Relaxed crystal structures

Ba2CuO3 (Immm), relaxed in r2SCANh:
{"group": "Immm", "cell": {"a": 3.791, "b": 4.086, "c": 13.124}, "sites": [["Ba", "4i", 0, 0, 0.3541], ["Cu", "2a", 0, 0, 0], ["O", "4i", 0, 0, 0.1469], ["O", "2d", 0, 0.5, 0]]}

Na4CuO3 (Immm), relaxed in r2SCAN+U:
{"group": "Immm", "cell": {"a": 5.926, "b": 3.917, "c": 10.877}, "sites": [["Na", "8m", 0.2786, 0, 0.3364], ["Cu", "2a", 0, 0, 0], ["O", "4i", 0, 0, 0.1869], ["O", "2d", 0, 0.5, 0]]}

Ba2CuO3 (Cmcm), relaxed in r2SCAN+U:
{"group": "Cmcm", "cell": {"a": 3.768, "b": 17.963, "c": 6.024}, "sites": [["Ba", "4c", 0, 0.4229, 0.25], ["Ba", "4c", 0, 0.7257, 0.25], ["Cu", "4c", 0, 0.0776, 0.25], ["O", "4a", 0, 0, 0], ["O", "8f", 0, 0.1569, 0.022]]}

Ba2CuO3 (Cmcm), relaxed in r2SCAN+U:
{"group": "Cmcm", "cell": {"a": 3.785, "b": 17.931, "c": 12.056}, "sites": [["Ba", "4c", 0, 0.4957, 0.25], ["Ba", "4c", 0, 0.8087, 0.25], ["Ba", "8f", 0, 0.6521, 0.0211], ["Cu", "4a", 0, 0, 0], ["Cu", "4c", 0, 0.157, 0.25], ["O", "8f", 0, 0.078, 0.1342], ["O", "8f", 0, 0.0795, 0.8943], ["O", "8f", 0, 0.2364, 0.1346]]}

Ra2CuO3 (Cmcm), relaxed in r2SCAN+U:
{"group": "Cmcm", "cell": {"a": 3.912, "b": 18.308, "c": 6.146}, "sites": [["Ra", "4c", 0, 0.4236, 0.25], ["Ra", "4c", 0, 0.7249, 0.25], ["Cu", "4c", 0, 0.0769, 0.25], ["O", "4a", 0, 0, 0], ["O", "8f", 0, 0.1551, 0.0267]]}

Ra2CuO3 (Immm), relaxed in r2SCAN+U:
{"group": "Immm", "cell": {"a": 3.919, "b": 4.202, "c": 13.456}, "sites": [["Ra", "4i", 0, 0, 0.3549], ["Cu", "2a", 0, 0, 0], ["O", "2d", 0.5, 0, 0.5], ["O", "4i", 0, 0, 0.1434]]}

Ba2CuO3 (P42/mmc), relaxed in r2SCAN+U:
{"group": "P4_2/mmc", "cell": {"a": 3.952, "c": 13.138}, "sites": [["Ba", "4i", 0, 0.5, 0.3545], ["Cu", "2c", 0, 0.5, 0], ["O", "4i", 0, 0.5, 0.1503], ["O", "2a", 0, 0, 0]]}

Ba2CuO3 (C2/m), relaxed in r2SCAN+U:
{"group": "C2/m", "cell": {"a": 13.593, "b": 3.759, "c": 8.53, "beta": 108.27}, "sites": [["Ba", "4i", 0.3545, 0, 0.1799], ["Ba", "4i", 0.3555, 0, 0.6749], ["Cu", "2a", 0, 0, 0], ["Cu", "2c", 0, 0, 0.5], ["O", "4i", -0.0005, 0, 0.219], ["O", "4i", 0.1479, 0, 0.0742], ["O", "4i", 0.1469, 0, 0.5735]]}

Ba2CuO3 (C2/m), relaxed in r2SCAN+U:
{"group": "C2/m", "cell": {"a": 5.682, "b": 12.917, "c": 5.683, "beta": 97.14}, "sites": [["Ba", "4g", 0, 0.3549, 0], ["Ba", "4h", 0, 0.1451, 0.5], ["Cu", "2a", 0, 0, 0], ["Cu", "2d", 0, 0.5, 0.5], ["O", "4g", 0, 0.1468, 0], ["O", "4h", 0, 0.3521, 0.5], ["O", "4i", 0.2791, 0, 0.7188]]}
